Relaxed point defects in AgInTe2 (I-42d)

Each is one defect in a periodic cell, named by the atoms that it adds and removes. Nearby atoms may have rearranged, and its site needn't be the most stable one. Unless it was free, the lattice is the bulk crystal's, which may come from another functional.

Pd in place of one Ag atom (Ag11In12PdTe24, atomic moments summing to 0.8 μB), relaxed in r2SCAN+rVV10:
48
Lattice="3.2382 -9.7147 -6.3789 3.2382 9.7147 -6.3789 9.7147 -3.2382 6.3789" pbc="T T T"
Ag 6.454 -3.184 -9.613
Te 4.865 -4.815 -8.01
Te 8.082 -1.638 -7.984
Te 4.862 1.656 -7.983
In 6.458 -6.478 -6.371
Ag 3.252 -3.252 -6.389
Ag 9.719 -3.222 -6.39
In 6.464 0.006 -6.376
In 12.999 -0.045 -6.363
Ag 3.251 3.257 -6.393
Pd 3.25 9.687 -6.365
Te 4.767 -8.141 -4.86
Te 14.624 -4.758 -4.853
Te 8.123 -4.845 -4.797
Te 4.821 -1.619 -4.783
Te 11.308 -1.624 -4.773
Te 8.125 1.634 -4.799
Te 4.83 4.882 -4.792
In 6.456 -9.68 -3.196
Ag 3.265 -6.504 -3.22
Ag 9.692 -6.472 -3.191
In 12.948 -3.259 -3.169
In 6.478 -3.234 -3.189
Ag 3.206 -0.017 -3.197
Ag 9.711 0.012 -3.195
In 6.475 3.243 -3.19
Te 8.123 -8.091 -1.581
Te 4.835 -4.876 -1.608
Te 11.314 -4.896 -1.582
Te 8.092 -1.576 -1.599
Te 1.557 -1.501 -1.57
Te 4.837 1.598 -1.613
Te 11.33 1.604 -1.603
Te 8.099 4.882 -1.586
Te 11.416 -11.487 -1.522
Ag 6.481 -6.465 -0.025
In 3.228 -3.192 -0.011
In 9.706 -3.229 0.003
Ag 6.459 0.017 -0.011
In 9.728 3.237 0.031
Te 11.376 -8.092 1.602
Te 8.061 -4.856 1.593
Te 4.896 -1.601 1.616
Te 11.369 -1.604 1.576
Te 8.056 1.607 1.617
In 9.734 -6.456 3.2
Ag 6.489 -3.227 3.212
In 9.708 -0.037 3.213

Pd in place of one Ag atom (Ag31In32PdTe64, charge +1, atomic moments summing to 1.5 μB), relaxed in r2SCAN+rVV10:
128
Lattice="0 -12.9529 -12.7578 -12.9529 0 -12.7578 12.9529 0 -12.7578" pbc="T T T"
Te -1.616 -11.301 -33.498
Ag -3.233 -9.724 -31.905
Te -4.832 -11.338 -30.301
Te 1.656 -11.334 -30.303
Te -1.652 -8.104 -30.292
In 0.003 -9.726 -28.703
In 6.465 -9.726 -28.707
Ag -3.248 -6.495 -28.708
Ag 3.227 -6.487 -28.717
Te -8.099 -11.371 -27.12
Te -1.622 -11.37 -27.102
Te 4.856 -11.377 -27.1
Te -4.874 -8.063 -27.091
Te 1.617 -8.073 -27.1
Te -1.606 -4.906 -27.115
Ag -6.484 -12.938 -25.516
In -3.239 -9.716 -25.517
In 3.237 -9.723 -25.509
In 9.667 -9.673 -25.492
Ag -6.477 -6.478 -25.49
Ag 0.017 -6.477 -25.509
Ag 6.48 -6.479 -25.501
In 3.279 -3.283 -25.495
Te -11.442 -11.392 -24.019
Te -1.513 -1.557 -24.026
Te -4.893 -11.325 -23.909
Te 1.58 -11.335 -23.906
Te 8.038 -11.33 -23.905
Te -8.082 -8.129 -23.915
Te -1.586 -8.098 -23.918
Te 4.885 -8.102 -23.905
Te 1.591 -4.86 -23.888
Te -4.875 -4.827 -23.917
Ag -12.923 -9.744 -22.359
Ag -0.034 -3.205 -22.36
In -3.241 -12.95 -22.329
Ag -6.473 -9.716 -22.313
Ag -0.006 -9.718 -22.324
Ag 6.453 -9.719 -22.307
In -3.243 -6.481 -22.342
In 3.238 -6.489 -22.308
In 9.71 -6.471 -22.308
Ag -6.483 -3.24 -22.315
Ag 6.492 -3.239 -22.306
Te -8.113 -11.314 -20.739
Te -1.626 -11.303 -20.721
Te 4.831 -11.312 -20.71
Te -11.335 -8.139 -20.746
Te -4.851 -8.128 -20.725
Te 1.616 -8.141 -20.71
Te 8.092 -8.131 -20.718
Te -8.108 -4.832 -20.73
Te -1.617 -4.824 -20.75
Te 4.853 -4.825 -20.717
Te 1.612 -1.651 -20.739
Te -4.84 -1.645 -20.74
Ag -3.23 -3.247 -19.153
Ag -9.711 -9.708 -19.15
Ag -3.236 -9.716 -19.133
Ag 3.217 -9.734 -19.115
In -6.478 -6.477 -19.145
In 0.005 -6.471 -19.14
In 6.473 -6.479 -19.139
In 12.946 -6.488 -19.141
Ag 3.233 -3.228 -19.147
In -0.002 0.001 -19.141
Te -4.821 -4.854 -17.552
Te 1.635 -11.366 -17.504
Te -4.814 -11.34 -17.524
Te -8.131 -8.099 -17.546
Te -1.646 -8.1 -17.534
Te 4.812 -8.09 -17.535
Te -11.309 -4.859 -17.536
Te 8.131 -4.866 -17.536
Te 1.647 -4.849 -17.537
Te -8.141 -1.619 -17.524
Te -1.658 -1.617 -17.541
Te 4.828 -1.618 -17.539
In 6.477 -9.705 -15.963
Ag -3.235 -6.469 -15.964
Ag 3.231 -6.465 -15.952
In 6.467 -3.257 -15.959
In -6.468 -3.237 -15.951
Ag -3.247 0 -15.952
Ag 3.234 -0.002 -15.956
Ag -3.202 -12.912 -15.899
In -0.01 -9.733 -15.935
In -12.943 -3.23 -15.934
In -0.009 -3.233 -15.945
Ag -9.753 -0.043 -15.904
Te 1.599 -8.054 -14.355
Te -4.874 -8.042 -14.364
Te -8.08 -4.916 -14.361
Te 8.091 -1.588 -14.363
Te -1.622 -4.887 -14.344
Te 4.862 -4.899 -14.334
Te -4.867 -1.581 -14.339
Te 1.617 -1.588 -14.347
Te -1.589 -11.377 -14.226
Te -11.368 -1.577 -14.228
Pd 0.002 -12.946 -12.821
In 3.221 -9.72 -12.8
Ag -0.015 -6.474 -12.751
In -3.241 -3.234 -12.754
In 3.238 -3.239 -12.76
In 9.729 -3.236 -12.803
Ag 0.001 -0.002 -12.758
Ag 6.476 -0.014 -12.762
Te 1.583 -4.854 -11.158
Te -1.589 -1.618 -11.153
Te 4.888 -1.629 -11.152
Te -1.596 -8.093 -11.135
Te -4.889 -4.852 -11.145
Te -8.046 -1.627 -11.147
In 3.235 -6.481 -9.585
Ag -0.009 -3.236 -9.571
In -9.739 -0.005 -9.608
In 3.23 -0.012 -9.57
In 9.736 0 -9.607
Te -1.619 -4.817 -7.954
Te 1.616 -1.658 -7.963
Te -4.837 -1.649 -7.95
Ag -3.218 -3.228 -6.357
Ag 3.237 -3.241 -6.378
In -6.475 0 -6.385
In -0.004 -0.004 -6.387
In 6.472 -0.007 -6.387
Te -1.642 -1.593 -4.742

Pd in place of one Ag atom (Ag31In32PdTe64, charge -1), relaxed in r2SCAN+rVV10:
128
Lattice="0 -12.9529 -12.7578 -12.9529 0 -12.7578 12.9529 0 -12.7578" pbc="T T T"
Te -1.63 -11.31 -33.499
Ag -3.235 -9.724 -31.899
Te -4.844 -11.333 -30.303
Te 1.645 -11.335 -30.302
Te -1.656 -8.09 -30.298
Ag -3.249 -12.947 -28.71
Ag 3.241 -12.949 -28.708
In 0 -9.707 -28.713
Ag -3.236 -6.467 -28.695
Te -8.124 -11.362 -27.115
Te -1.619 -11.359 -27.112
Te 4.868 -11.364 -27.108
Te -4.87 -8.071 -27.117
Te 1.613 -8.06 -27.104
Te -1.619 -4.868 -27.11
Ag -6.5 -12.945 -25.521
Ag 0.001 -12.95 -25.516
Ag 6.499 -12.948 -25.514
In -9.769 -9.753 -25.484
In -3.243 -9.708 -25.519
In 3.245 -9.712 -25.522
Ag 0.002 -6.455 -25.516
In -3.19 -3.198 -25.477
Pd -0.007 -0.001 -25.506
Te -11.464 -11.399 -23.997
Te -1.496 -1.554 -23.987
Te -4.896 -11.327 -23.927
Te 1.591 -11.326 -23.917
Te 8.097 -11.334 -23.918
Te -8.079 -8.101 -23.934
Te -1.588 -8.09 -23.924
Te 4.893 -8.101 -23.918
Te -4.882 -4.847 -23.926
Te 1.597 -4.839 -23.92
In -9.755 -12.898 -22.376
Ag -12.938 -9.745 -22.351
In -3.203 -0.052 -22.366
In -3.249 -12.948 -22.331
Ag -6.485 -9.705 -22.333
Ag -0.003 -9.707 -22.324
Ag 6.491 -9.728 -22.336
In -3.238 -6.462 -22.335
In 3.233 -6.466 -22.344
Ag -0.009 -3.21 -22.347
Te -8.098 -11.301 -20.736
Te -1.625 -11.307 -20.731
Te 4.855 -11.301 -20.73
Te -11.339 -8.138 -20.746
Te -4.853 -8.119 -20.741
Te 1.628 -8.12 -20.73
Te 8.098 -8.127 -20.73
Te -8.105 -4.83 -20.737
Te -1.614 -4.816 -20.745
Te 4.854 -4.828 -20.731
Te -4.861 -1.65 -20.727
Te 1.631 -1.639 -20.744
In 0.001 0.001 -19.161
In -6.477 -12.942 -19.143
Ag -9.715 -9.713 -19.144
Ag -3.24 -9.71 -19.141
Ag 3.232 -9.722 -19.131
In -12.948 -6.485 -19.146
In -6.478 -6.477 -19.146
In -0.007 -6.474 -19.146
In 6.477 -6.479 -19.139
Ag -3.233 -3.237 -19.143
Ag 3.24 -3.228 -19.143
In -6.487 -0.015 -19.137
Te -4.818 -11.338 -17.537
Te 1.639 -11.334 -17.533
Te -8.127 -8.091 -17.543
Te -1.653 -8.086 -17.546
Te 4.825 -8.092 -17.54
Te -11.307 -4.863 -17.548
Te -4.832 -4.855 -17.548
Te 1.652 -4.858 -17.547
Te 8.124 -4.859 -17.54
Te -8.147 -1.607 -17.525
Te -1.648 -1.608 -17.543
Te 4.835 -1.615 -17.539
In -6.469 -9.709 -15.955
In -6.489 -3.239 -15.958
In -0.002 -3.24 -15.958
Ag -3.216 -12.919 -15.923
In -0.054 -9.75 -15.921
In 6.453 -9.729 -15.94
Ag -9.715 -6.473 -15.947
Ag -3.247 -6.474 -15.95
Ag 3.229 -6.483 -15.944
In -12.906 -3.209 -15.915
In 6.491 -3.226 -15.94
Ag -9.774 -0.037 -15.914
Te 1.609 -8.085 -14.361
Te -1.617 -4.889 -14.351
Te 4.861 -4.886 -14.357
Te -4.874 -1.584 -14.353
Te 1.616 -1.59 -14.353
Te -1.535 -11.465 -14.281
Te -4.857 -8.074 -14.348
Te -8.09 -4.887 -14.349
Te 8.11 -1.589 -14.349
Te -11.428 -1.5 -14.267
In -3.193 -9.764 -12.809
Ag -6.47 -6.48 -12.761
Ag 0.001 -6.489 -12.761
Ag 6.478 -6.475 -12.759
In -9.748 -3.198 -12.81
In -3.249 -3.24 -12.768
In 3.243 -3.243 -12.759
Te -1.591 -8.111 -11.166
Te 1.585 -4.854 -11.163
Te -4.892 -4.85 -11.158
Te -8.092 -1.616 -11.164
Te -1.597 -1.621 -11.165
Te 4.892 -1.617 -11.167
In -3.233 -6.488 -9.586
In 3.236 -6.486 -9.577
Ag -6.491 -3.224 -9.576
Ag -0.008 -3.239 -9.565
Ag 6.477 -3.24 -9.571
In 3.241 0 -9.568
Te -1.631 -4.834 -7.97
Te -4.856 -1.65 -7.971
Te 1.616 -1.645 -7.969
Ag -3.23 -3.23 -6.37
Ag 3.24 -3.237 -6.38
In -0.009 -0.003 -6.362
Te -1.645 -1.619 -4.764

One In vacancy (Ag16In15Te32), relaxed in r2SCAN+rVV10:
63
Lattice="-12.9529 0 0 0 -12.9529 0 19.4293 19.4293 12.7578" pbc="T T T"
In -9.724 -9.736 0.003
Ag -12.951 -6.476 0
In -3.223 -3.218 0.004
Ag -6.475 0.001 0
Ag 0.002 0.001 0.055
Te -8.062 -8.083 1.587
Te -1.567 -8.117 1.619
Te -4.886 -4.87 1.588
Te 1.573 -4.836 1.619
Te -8.081 -1.6 1.611
Te -1.573 -1.642 1.642
Te -4.867 1.601 1.611
Te 1.58 1.642 1.642
In -3.212 -6.458 3.213
In 3.217 -6.495 3.213
Ag -6.462 -3.229 3.189
Ag -6.484 3.23 3.189
Ag 0.151 -3.138 3.307
In 3.133 -0.1 3.282
In -3.128 0.1 3.281
Ag -0.143 3.139 3.306
Te -1.6 -4.782 4.804
Te 4.834 -4.8 4.793
Te -4.82 -1.637 4.778
Te 4.827 1.636 4.778
Te -4.829 4.8 4.794
Te 1.607 4.782 4.807
Te 1.411 -1.405 4.993
Te -1.406 1.407 4.99
Ag 3.111 -3.154 6.273
Ag -3.108 3.152 6.275
In 6.479 -0.001 6.363
In 0.002 6.476 6.395
In 6.479 6.477 6.379
Ag 3.156 3.108 6.485
Ag 9.803 9.841 6.483
Te 1.406 1.408 7.766
Te 11.548 11.544 7.766
Te 8.174 1.603 7.953
Te 4.802 4.831 7.965
Te 11.319 4.824 7.98
Te 1.639 8.129 7.981
Te 8.156 8.122 7.965
Te 4.783 11.349 7.952
Ag 3.141 13.1 9.45
In 13.056 3.131 9.477
In 6.498 3.214 9.545
In 6.461 9.74 9.545
In 12.855 9.824 9.477
Ag 9.817 12.805 9.452
Ag 3.232 6.487 9.57
Ag 9.726 6.466 9.57
Te 14.556 4.869 11.149
Te 11.356 8.084 11.147
Te 8.12 11.383 11.139
Te 14.598 11.377 11.115
Te 4.838 14.523 11.138
Te 11.313 14.53 11.116
Te 8.086 4.888 11.17
Te 4.872 8.065 11.17
Ag 12.956 12.953 12.702
In 16.172 9.727 12.755
In 9.739 16.179 12.755
